Relaxed crystal structures

CdS2 (P-421m), relaxed in r2SCAN:
{"group": "P-42_1m", "cell": {"a": 5.63, "c": 4.239}, "sites": [["Cd", "2a", 0, 0, 0], ["S", "4e", 0.1313, 0.6313, 0.3153]]}

CdS2 (Pnnm), relaxed in r2SCAN:
{"group": "Pnnm", "cell": {"a": 5.076, "b": 6.341, "c": 4.069}, "sites": [["Cd", "2a", 0, 0, 0], ["S", "4g", 0.1667, 0.4043, 0]]}

Cd7(BO3)4 (P21/c), relaxed in r2SCAN:
{"group": "P2_1/c", "cell": {"a": 14.399, "b": 4.772, "c": 10.809, "beta": 127.81}, "sites": [["Cd", "4e", 0.0414, 0.9887, -0.0797], ["Cd", "2b", 0.5, 0, 0], ["Cd", "4e", 0.2023, 0.511, 0.2766], ["Cd", "4e", 0.6411, 0.4931, 0.3305], ["B", "4e", 0.1734, 0.5153, -0.0414], ["B", "4e", 0.6122, 0.535, 0.0111], ["O", "4e", 0.1919, 0.2345, -0.0511], ["O", "4e", 0.6393, 0.2573, 0.0153], ["O", "4e", 0.2207, 0.6419, 0.1007], ["O", "4e", 0.6509, 0.6767, 0.1476], ["O", "4e", 0.1001, 0.6754, 0.824], ["O", "4e", 0.5392, 0.6819, 0.8719]]}

Cd14O(BO3)8 (P1), relaxed in r2SCAN:
{"group": "P1", "cell": {"a": 14.687, "b": 4.773, "c": 10.857, "alpha": 89.49, "beta": 129.86, "gamma": 89.65}, "sites": [["Cd", "1a", 0.0396, 0, 0.889], ["Cd", "1a", 0.9181, 0.0124, 0.047], ["Cd", "1a", 0.0276, 0.4628, 0.3973], ["Cd", "1a", 0.9305, 0.4249, 0.5399], ["Cd", "1a", 0.4671, -0.0303, -0.05], ["Cd", "1a", 0.4724, 0.4709, 0.4556], ["Cd", "1a", 0.1577, 0.4677, 0.2024], ["Cd", "1a", 0.7863, 0.4319, 0.7086], ["Cd", "1a", 0.1672, 0.9972, 0.7123], ["Cd", "1a", 0.763, -0.0227, 0.1825], ["Cd", "1a", 0.6157, 0.4565, 0.2959], ["Cd", "1a", 0.3304, 0.4755, 0.6135], ["Cd", "1a", 0.607, -0.0272, 0.784], ["Cd", "1a", 0.3393, 0.9786, 0.1244], ["B", "1a", 0.149, 0.5304, 0.9028], ["B", "1a", 0.7915, 0.4594, 0.0078], ["B", "1a", 0.1409, 0.9424, 0.4], ["B", "1a", 0.8016, -0.0408, 0.5087], ["B", "1a", 0.5794, 0.5022, -0.033], ["B", "1a", 0.3577, 0.4454, 0.9368], ["B", "1a", 0.5908, 0.9294, 0.4795], ["B", "1a", 0.3535, 0.0062, 0.4297], ["O", "1a", -0.0171, 0.3125, -0.0302], ["O", "1a", 0.1767, 0.2547, 0.9029], ["O", "1a", 0.7764, 0.7453, 0.0097], ["O", "1a", 0.1606, 0.2213, 0.3927], ["O", "1a", 0.7853, 0.6783, 0.5184], ["O", "1a", 0.6031, 0.2235, -0.0315], ["O", "1a", 0.3291, 0.7228, 0.9313], ["O", "1a", 0.6159, 0.208, 0.4841], ["O", "1a", 0.3264, 0.7292, 0.4243], ["O", "1a", 0.1881, 0.665, 0.0422], ["O", "1a", 0.7442, 0.3224, 0.8673], ["O", "1a", 0.1861, 0.8105, 0.5435], ["O", "1a", 0.7522, 0.094, 0.3644], ["O", "1a", 0.6221, 0.6389, 0.1071], ["O", "1a", 0.3187, 0.306, 0.7984], ["O", "1a", 0.6325, 0.7809, 0.6177], ["O", "1a", 0.3152, 0.1564, 0.2933], ["O", "1a", 0.0719, 0.6853, 0.7615], ["O", "1a", 0.8613, 0.3083, 0.1516], ["O", "1a", 0.0658, 0.7833, 0.2628], ["O", "1a", 0.8738, 0.1186, 0.6452], ["O", "1a", 0.5065, 0.656, 0.8248], ["O", "1a", 0.4352, 0.2967, 0.0808], ["O", "1a", 0.5153, 0.788, 0.3353], ["O", "1a", 0.4286, 0.1488, 0.5739]]}

Cd4Zn4S7 (F-43m), relaxed in r2SCAN:
{"group": "F-43m", "cell": {"a": 10.894}, "sites": [["Cd", "16e", 0.1034, 0.1034, 0.1034], ["Zn", "16e", 0.6256, 0.6256, 0.6256], ["S", "4b", 0.5, 0.5, 0.5], ["S", "24g", -0.0062, 0.25, 0.25]]}

Cd2O(SO4) (C2/c), relaxed in r2SCAN:
{"group": "C2/c", "cell": {"a": 14.241, "b": 6.822, "c": 10.922, "beta": 123.51}, "sites": [["Cd", "8f", 0.536, 0.7817, 0.4767], ["Cd", "8f", 0.1359, 0.3907, 0.8348], ["S", "8f", 0.3238, 0.588, 0.1904], ["O", "8f", 0.4163, 0.5249, 0.3399], ["O", "8f", 0.3643, 0.752, 0.1416], ["O", "8f", 0.2259, 0.6538, 0.1926], ["O", "8f", 0.292, 0.4213, 0.0862], ["O", "8f", 0.0104, 0.4177, 0.888]]}

Cs2Cd3S4 (Ibam), relaxed in r2SCAN:
{"group": "Ibam", "cell": {"a": 14.728, "b": 11.534, "c": 6.437}, "sites": [["Cs", "8j", 0.2427, 0.3826, 0], ["Cd", "4a", 0, 0, 0.25], ["Cd", "8g", 0, 0.2898, 0.25], ["S", "8j", 0.094, 0.1282, 0], ["S", "8j", 0.8868, 0.3587, 0]]}

Cs2Cd3S4 (C222), relaxed in r2SCAN:
{"group": "C222", "cell": {"a": 14.687, "b": 17.301, "c": 6.364}, "sites": [["Cs", "8l", 0.2429, 0.0833, 0.7417], ["Cs", "4k", 0.25, 0.25, 0.2389], ["Cd", "2a", 0, 0, 0], ["Cd", "4g", 0, 0.1929, 0], ["Cd", "4h", 0, 0.1562, 0.5], ["Cd", "4g", 0, 0.402, 0], ["Cd", "4h", 0, 0.3552, 0.5], ["S", "8l", 0.0976, 0.0928, 0.2206], ["S", "8l", 0.9025, 0.2566, 0.276], ["S", "8l", 0.1144, 0.4178, 0.257]]}

Cs2Cd3S4 (C2), relaxed in r2SCAN:
{"group": "C2", "cell": {"a": 14.572, "b": 17.608, "c": 6.264, "beta": 90.29}, "sites": [["Cs", "4c", 0.2443, 0, 0.2334], ["Cs", "4c", 0.2444, 0.1642, 0.7483], ["Cs", "4c", 0.2446, 0.8287, 0.7326], ["Cd", "2a", 0, 0.2183, 0], ["Cd", "2a", 0, 0.405, 0], ["Cd", "2a", 0, 0.5741, 0], ["Cd", "2a", 0, 0.7546, 0], ["Cd", "2a", 0, 0.947, 0], ["Cd", "2b", 0, 0.0996, 0.5], ["Cd", "2b", 0, 0.3803, 0.5], ["Cd", "2b", 0, 0.593, 0.5], ["Cd", "2b", 0, 0.9004, 0.5], ["S", "4c", 0.0941, 0.492, 0.2718], ["S", "4c", 0.0996, 0.6599, 0.7721], ["S", "4c", 0.1012, 0.9978, 0.7133], ["S", "4c", 0.1016, 0.8408, 0.218], ["S", "4c", 0.1053, 0.3281, 0.775], ["S", "4c", 0.1116, 0.1666, 0.2569]]}

Cs4Cd6OS7 (P1), relaxed in r2SCANh:
{"group": "P1", "cell": {"a": 6.236, "b": 11.681, "c": 9.662, "alpha": 53.01, "beta": 71.64, "gamma": 88.52}, "sites": [["Cs", "1a", 0.237, 0.13, 0], ["Cs", "1a", 0.7738, 0.8927, -0.011], ["Cs", "1a", 0.7905, 0.388, -0.01], ["Cs", "1a", 0.2916, 0.6393, -0.0223], ["Cd", "1a", 0.2614, 0.7633, 0.4883], ["Cd", "1a", 0.7796, 0.255, 0.4785], ["Cd", "1a", 0.7455, 0.9761, 0.4899], ["Cd", "1a", 0.7753, 0.5417, 0.4869], ["Cd", "1a", 0.2344, 0.0612, 0.4784], ["Cd", "1a", 0.28, 0.4743, 0.4838], ["O", "1a", 0.0099, 0.1809, 0.3384], ["S", "1a", 0.6667, 0.4999, 0.2721], ["S", "1a", 0.561, 1.0052, 0.2788], ["S", "1a", 0.1506, 0.7276, 0.2813], ["S", "1a", 0.4284, 0.0359, 0.684], ["S", "1a", 0.9029, 0.2907, 0.6831], ["S", "1a", 0.9388, 0.7923, 0.6957], ["S", "1a", 0.3898, 0.5229, 0.6932]]}

Cs2Cd3OS3 (C2), relaxed in r2SCANh:
{"group": "I2", "cell": {"a": 6.145, "b": 11.553, "c": 14.31, "beta": 91.89}, "sites": [["Cs", "4c", 0.2248, 0.12, 0.7638], ["Cs", "4c", 0.758, 0.3656, 0.7467], ["Cd", "2a", 0, 0.4626, 0], ["Cd", "2a", 0, 0.1971, 0], ["Cd", "2a", 0, 0.7586, 0], ["Cd", "2b", 0, 0.4917, 0.5], ["Cd", "2b", 0, 0.7963, 0.5], ["Cd", "2b", 0, 0.1942, 0.5], ["O", "4c", 0.2005, 0.3327, 0.9299], ["S", "4c", 0.7776, 0.6064, 0.8972], ["S", "4c", 0.7066, 0.1231, 0.8925], ["S", "4c", 0.2754, 0.8492, 0.8972]]}

Cs4Cd6S9 (P1), relaxed in r2SCANh:
{"group": "P1", "cell": {"a": 6.412, "b": 12.003, "c": 10.388, "alpha": 52.2, "beta": 69.68, "gamma": 89.78}, "sites": [["Cs", "1a", 0.237, 0.1, 0], ["Cs", "1a", 0.7554, 0.8613, 0.0195], ["Cs", "1a", 0.7071, 0.3727, 0.0086], ["Cs", "1a", 0.2381, 0.604, 0.0132], ["Cd", "1a", 0.2567, 0.7383, 0.5127], ["Cd", "1a", 0.7463, 0.2332, 0.5499], ["Cd", "1a", 0.7714, 0.9491, 0.5071], ["Cd", "1a", 0.7539, 0.5244, 0.5231], ["Cd", "1a", 0.2798, 0.0049, 0.5416], ["Cd", "1a", 0.2511, 0.4522, 0.5251], ["S", "1a", 0.0555, 0.2105, 0.2384], ["S", "1a", 0.1715, 0.2448, 0.3798], ["S", "1a", 0.6477, 0.4667, 0.3405], ["S", "1a", 0.5721, 0.9753, 0.3215], ["S", "1a", 0.1509, 0.7032, 0.3198], ["S", "1a", 0.4748, -0.0132, 0.7263], ["S", "1a", 0.852, 0.2716, 0.7408], ["S", "1a", 0.9458, 0.7778, 0.7104], ["S", "1a", 0.3615, 0.5037, 0.714]]}

Cs2Cd3S5 (C2), relaxed in r2SCANh:
{"group": "I2", "cell": {"a": 6.496, "b": 12.422, "c": 15.171, "beta": 85.25}, "sites": [["Cs", "4c", 0.2879, 0.1, 0.7546], ["Cs", "4c", 0.6997, 0.3828, 0.7398], ["Cd", "2a", 0, 0.5368, 0], ["Cd", "2a", 0, 0.1988, 0], ["Cd", "2a", 0, 0.8001, 0], ["Cd", "2b", 0, 0.5008, 0.5], ["Cd", "2b", 0, 0.7822, 0.5], ["Cd", "2b", 0, 0.2307, 0.5], ["S", "4c", 0.1062, 0.3219, 0.8658], ["S", "4c", 0.3053, 0.4313, 0.9206], ["S", "4c", 0.8029, 0.6595, 0.9019], ["S", "4c", 0.712, 0.1412, 0.9072], ["S", "4c", 0.3019, 0.8734, 0.9049]]}

Cs4Cd6S9 (P1), relaxed in r2SCAN:
{"group": "P1", "cell": {"a": 6.415, "b": 12.024, "c": 10.389, "alpha": 52.18, "beta": 69.73, "gamma": 89.81}, "sites": [["Cs", "1a", 0.237, 0.1, 0], ["Cs", "1a", 0.756, 0.8611, 0.02], ["Cs", "1a", 0.707, 0.3729, 0.0083], ["Cs", "1a", 0.2386, 0.6039, 0.0132], ["Cd", "1a", 0.2568, 0.7381, 0.5126], ["Cd", "1a", 0.7461, 0.2329, 0.5501], ["Cd", "1a", 0.7717, 0.9493, 0.5066], ["Cd", "1a", 0.7539, 0.5243, 0.5231], ["Cd", "1a", 0.2795, 0.0045, 0.5419], ["Cd", "1a", 0.2512, 0.4521, 0.525], ["S", "1a", 0.0554, 0.211, 0.238], ["S", "1a", 0.1719, 0.2448, 0.3801], ["S", "1a", 0.6477, 0.4666, 0.3399], ["S", "1a", 0.572, 0.9755, 0.3208], ["S", "1a", 0.151, 0.7033, 0.3191], ["S", "1a", 0.4743, -0.0136, 0.7272], ["S", "1a", 0.8521, 0.2711, 0.7416], ["S", "1a", 0.945, 0.7771, 0.7109], ["S", "1a", 0.3617, 0.5034, 0.7147]]}

Cs4Cd6S9 (P-1), relaxed in r2SCAN:
{"group": "P-1", "cell": {"a": 6.412, "b": 12.055, "c": 14.8, "alpha": 87.39, "beta": 86.47, "gamma": 89.57}, "sites": [["Cs", "2i", 0.2331, 0.1064, 0.985], ["Cs", "2i", 0.7219, 0.3726, -0.0048], ["Cs", "2i", 0.7641, 0.1147, 0.4972], ["Cs", "2i", 0.2704, 0.3779, 0.496], ["Cd", "2i", 0.517, 1.0031, 0.253], ["Cd", "2i", 0.0239, 0.5179, 0.2694], ["Cd", "2i", 0.0333, 0.212, 0.2428], ["Cd", "2i", 1.0171, 0.7951, 0.2609], ["Cd", "2i", 0.5555, 0.2829, 0.2627], ["Cd", "2i", 0.5159, 0.7239, 0.26], ["S", "2i", 0.1896, 0.3366, 0.1073], ["S", "2i", 0.365, 0.4413, 0.1826], ["S", "2i", 0.8237, 0.65, 0.1677], ["S", "2i", 0.7406, 0.1403, 0.1533], ["S", "2i", 0.3123, 0.8736, 0.158], ["S", "2i", 0.8415, 0.3572, 0.3534], ["S", "2i", 0.2233, 0.6503, 0.3672], ["S", "2i", 0.3021, 0.1426, 0.348], ["S", "2i", 0.7175, 0.8709, 0.3577]]}

Cs4Cd6S9 (P1), relaxed in r2SCAN:
{"group": "P1", "cell": {"a": 6.654, "b": 11.673, "c": 9.896, "alpha": 54.74, "beta": 70.91, "gamma": 91.14}, "sites": [["Cs", "1a", 0.237, 0.12, 0], ["Cs", "1a", 0.7437, 0.8919, -0.0209], ["Cs", "1a", 0.7374, 0.416, 0.937], ["Cs", "1a", 0.1986, 0.6214, -0.0072], ["Cd", "1a", 0.2431, 0.7504, 0.4797], ["Cd", "1a", 0.6792, 0.2549, 0.4936], ["Cd", "1a", 0.7268, 0.952, 0.5015], ["Cd", "1a", 0.7185, 0.5454, 0.4822], ["Cd", "1a", 0.2674, 0.0287, 0.4969], ["Cd", "1a", 0.2128, 0.4633, 0.4799], ["S", "1a", 0.9559, 0.2306, 0.2572], ["S", "1a", 0.2281, 0.2793, 0.2955], ["S", "1a", 0.6015, 0.4969, 0.2857], ["S", "1a", 0.561, 0.9797, 0.2912], ["S", "1a", 0.1046, 0.7151, 0.2908], ["S", "1a", 0.4263, -0.0028, 0.7133], ["S", "1a", 0.8263, 0.2945, 0.6773], ["S", "1a", 0.9433, 0.8057, 0.668], ["S", "1a", 0.3368, 0.5146, 0.6845]]}
